Relaxed structures: Pnnm RuAs2(101) on Fm-3m KCl(100)

1 cell of RuAs2(101) on 2 of KCl(100), with [10-1] along [001]; the film is strained by +0.8% and +0.7% in the plane and −0.2% along its normal. The learned potential PET-MAD placed the film on the substrate, for up to three pairs of terminations. DFT then relaxed up to 6 Å on each side of the interface, with the rest of the substrate held and the rest of the film rigid, and the same atoms of each slab alone.

The interface (36 As, 12 Cl, 12 K and 18 Ru atoms), relaxed in r2SCAN+rVV10:
78
Lattice="4.4126 4.4126 0 -4.4126 4.4126 0 0 0 53.76" pbc="T T F"
Cl -0.002 0.002 6.804
K -2.207 2.208 6.83
K 2.205 2.208 6.83
Cl -0.002 4.414 6.804
Cl -2.204 2.209 9.922
Cl 2.209 2.209 9.922
K -4.405 4.418 9.922
K 0.007 4.418 9.922
Cl 0 0 13.046
K -2.206 2.206 13.046
K 2.206 2.206 13.046
Cl 0 4.413 13.046
K 0 0 16.166
Cl -2.206 2.206 16.166
Cl 2.206 2.206 16.166
K 0 4.413 16.166
Cl -0.004 0.009 19.28
K -2.21 2.216 19.273
Cl 0.007 4.411 19.285
K -2.199 6.617 19.273
K -0.017 0.023 22.386
Cl -2.224 2.223 22.364
K 0.015 4.404 22.399
Cl -2.199 6.612 22.367
As -2.483 3.219 25.407
As -1.262 6.408 25.407
Ru -0.337 4.256 25.83
Ru -0.225 8.556 25.828
As 0.715 2.002 26.047
As 1.934 5.197 26.047
As -1.405 4.268 27.948
As -0.214 7.488 27.947
Ru 0.822 0.91 28.346
Ru 0.842 5.304 28.346
As -1.379 1.91 28.78
As 1.84 3.102 28.779
As -3.597 4.117 30.513
As -0.364 5.302 30.514
Ru 1.855 1.923 30.956
Ru 1.856 6.335 30.956
As -0.34 2.969 31.398
As 2.894 4.141 31.399
As -2.568 5.146 33.127
As 0.665 6.33 33.128
Ru -1.529 2.951 33.57
Ru 2.883 2.951 33.57
As -0.49 0.757 34.013
As 0.689 3.997 34.012
As -2.72 2.946 35.741
As -1.54 6.174 35.741
Ru -0.5 3.979 36.183
Ru 3.911 3.979 36.184
As 0.538 1.785 36.627
As 1.717 5.025 36.626
As -1.691 3.974 38.355
As -0.512 7.202 38.354
Ru 0.527 0.595 38.798
Ru 0.528 5.008 38.797
As 1.566 2.813 39.241
As 2.745 6.054 39.24
As -0.663 5.003 40.969
As 0.517 8.23 40.968
Ru 1.555 1.623 41.412
Ru 1.556 6.036 41.411
As -0.639 2.669 41.854
As 2.594 3.841 41.855
As -2.828 4.864 43.6
As 0.384 6.065 43.603
Ru 2.599 2.647 44.005
Ru -1.832 2.666 44.002
As 0.402 3.703 44.423
As 3.633 4.884 44.42
As -1.745 5.946 46.394
As 1.468 7.148 46.401
Ru -0.69 3.685 46.514
Ru 3.617 3.789 46.512
As 0.24 1.526 46.969
As 1.457 4.72 46.97

The strained slab of Pnnm RuAs2(101) alone (36 As and 18 Ru atoms), relaxed in r2SCAN+rVV10:
54
Lattice="4.4126 4.4126 0 -4.4126 4.4126 0 0 0 35.84" pbc="T T F"
As -2.477 3.236 7.143
As -1.25 6.421 7.142
Ru -0.327 4.272 7.559
Ru -0.213 8.57 7.56
As 0.737 2.015 7.803
As 1.943 5.223 7.803
As -1.403 4.267 9.674
As -0.218 7.494 9.674
Ru 0.818 0.912 10.083
Ru 0.84 5.303 10.082
As -1.378 1.915 10.519
As 1.842 3.106 10.519
As -3.597 4.119 12.249
As -0.364 5.304 12.25
Ru 1.854 1.925 12.693
Ru 1.855 6.337 12.692
As -0.34 2.97 13.135
As 2.893 4.143 13.136
As -2.569 5.147 14.863
As 0.664 6.332 14.864
Ru -1.529 2.953 15.306
Ru 2.882 2.953 15.307
As -0.491 0.758 15.749
As 0.688 3.999 15.749
As -2.72 2.948 17.478
As -1.541 6.175 17.477
Ru -0.501 3.981 17.92
Ru 3.911 3.981 17.921
As 0.537 1.786 18.363
As 1.716 5.027 18.363
As -1.692 3.976 20.092
As -0.513 7.204 20.091
Ru 0.526 0.597 20.534
Ru 0.527 5.009 20.534
As 1.565 2.815 20.977
As 2.744 6.055 20.976
As -0.664 5.004 22.706
As 0.516 8.232 22.705
Ru 1.555 1.625 23.148
Ru 1.556 6.037 23.148
As -0.64 2.671 23.59
As 2.594 3.843 23.591
As -2.829 4.866 25.337
As 0.383 6.067 25.339
Ru 2.598 2.649 25.742
Ru -1.833 2.667 25.738
As 0.402 3.705 26.159
As 3.633 4.886 26.157
As -1.745 5.947 28.13
As 1.467 7.15 28.138
Ru 3.616 3.791 28.248
Ru -0.691 3.687 28.25
As 0.239 1.528 28.705
As 1.457 4.722 28.706
